Relaxed structures: Au(111) on MoC(10−10) (tungsten carbide structure)

The metal film is strained to fit the substrate, and the learned potential PET-MAD placed it. DFT then relaxed the substrate's upper half and the film's two nearest planes, with the rest of the film rigid.

The substrate's slab alone (44 C and 44 Mo atoms), relaxed in r2SCAN+rVV10:
88
Lattice="2.906 -8.4446 0 8.7179 5.6298 0 0 0 28.4211" pbc="T T F"
C 2.91 -5.629 5.5
C 5.816 -5.629 5.5
C 2.91 -2.814 5.5
C 5.816 -2.814 5.5
C 8.722 -2.814 5.5
C 0.005 0.001 5.5
C 2.91 0.001 5.5
C 5.816 0.001 5.5
C 8.722 0.001 5.5
C 5.816 2.816 5.5
C 8.722 2.816 5.5
Mo 4.364 -7.036 5.885
Mo 1.458 -4.221 5.885
Mo 4.364 -4.221 5.885
Mo 7.27 -4.221 5.885
Mo 1.458 -1.406 5.885
Mo 4.364 -1.406 5.885
Mo 7.27 -1.406 5.885
Mo 10.176 -1.406 5.885
Mo 4.364 1.409 5.885
Mo 7.27 1.409 5.885
Mo 7.27 4.224 5.885
Mo 2.906 -5.63 8.004
Mo 5.812 -5.63 8.004
Mo 2.906 -2.815 8.004
Mo 5.812 -2.815 8.004
Mo 8.718 -2.815 8.004
Mo 0 0 8.004
Mo 2.906 0 8.004
Mo 5.812 0 8.004
Mo 8.718 0 8.004
Mo 5.812 2.815 8.004
Mo 8.718 2.814 8.004
C 4.359 -7.037 8.832
C 1.453 -4.222 8.832
C 4.359 -4.222 8.832
C 7.265 -4.222 8.832
C 1.453 -1.407 8.832
C 4.359 -1.408 8.832
C 7.265 -1.408 8.832
C 10.171 -1.408 8.832
C 4.359 1.407 8.832
C 7.265 1.407 8.832
C 7.265 4.222 8.832
Mo 4.359 -5.63 10.523
Mo 1.453 -2.816 10.523
Mo 4.359 -2.816 10.523
Mo 7.265 -2.816 10.523
Mo 10.171 -2.816 10.523
Mo 1.453 -0.001 10.523
Mo 4.359 -0.001 10.523
Mo 7.265 -0.001 10.523
Mo 10.171 -0.001 10.523
Mo 4.359 2.814 10.523
Mo 7.265 2.814 10.523
C 2.906 -7.038 11.348
C 2.906 -4.223 11.348
C 5.812 -4.223 11.348
C 8.718 -4.223 11.348
C 2.906 -1.408 11.348
C 5.812 -1.408 11.348
C 8.718 -1.408 11.348
C 2.906 1.407 11.348
C 5.812 1.407 11.348
C 8.718 1.406 11.348
C 8.718 4.221 11.348
Mo 2.906 -5.631 13.058
Mo 5.812 -5.631 13.058
Mo 2.906 -2.816 13.058
Mo 5.812 -2.816 13.058
Mo 8.718 -2.816 13.058
Mo 0 -0.002 13.058
Mo 2.906 -0.001 13.058
Mo 5.812 -0.002 13.058
Mo 8.718 -0.002 13.058
Mo 5.812 2.813 13.058
Mo 8.718 2.813 13.058
C 4.359 -7.039 13.653
C 1.453 -4.224 13.653
C 4.359 -4.224 13.653
C 7.265 -4.224 13.653
C 1.453 -1.409 13.653
C 4.359 -1.409 13.653
C 7.265 -1.409 13.653
C 10.17 -1.409 13.653
C 4.359 1.406 13.653
C 7.265 1.406 13.653
C 7.265 4.221 13.653

The strained film alone (48 Au atoms), relaxed in r2SCAN+rVV10:
48
Lattice="2.906 -8.4446 0 8.7179 5.6298 0 0 0 28.4211" pbc="T T F"
Au 5.599 -6.483 16.05
Au 2.693 -5.78 16.05
Au 7.536 -4.372 16.05
Au 4.63 -3.668 16.05
Au 1.724 -2.965 16.05
Au 9.473 -2.261 16.05
Au 6.568 -1.557 16.05
Au 3.662 -0.854 16.05
Au 0.756 -0.15 16.05
Au 8.505 0.554 16.05
Au 5.599 1.258 16.05
Au 7.536 3.369 16.05
Au 3.952 -6.912 18.378
Au 5.889 -4.801 18.378
Au 2.983 -4.098 18.378
Au 7.826 -2.69 18.378
Au 4.92 -1.986 18.378
Au 2.014 -1.283 18.378
Au 9.763 -0.579 18.378
Au 6.857 0.125 18.378
Au 3.951 0.829 18.378
Au 8.795 2.236 18.378
Au 5.889 2.94 18.378
Au 7.826 5.051 18.378
Au 4.248 -5.238 20.67
Au 9.091 -3.831 20.67
Au 6.185 -3.127 20.67
Au 3.279 -2.423 20.67
Au 11.028 -1.72 20.67
Au 8.123 -1.016 20.67
Au 5.217 -0.312 20.67
Au 2.311 0.391 20.67
Au 10.06 1.095 20.67
Au 7.154 1.799 20.67
Au 4.248 2.503 20.67
Au 9.091 3.91 20.67
Au 5.539 -6.411 23.038
Au 2.633 -5.707 23.038
Au 7.477 -4.3 23.038
Au 4.571 -3.596 23.038
Au 1.665 -2.893 23.038
Au 9.414 -2.189 23.038
Au 6.508 -1.485 23.038
Au 3.602 -0.781 23.038
Au 0.696 -0.078 23.038
Au 8.445 0.626 23.038
Au 5.539 1.33 23.038
Au 7.477 3.441 23.038
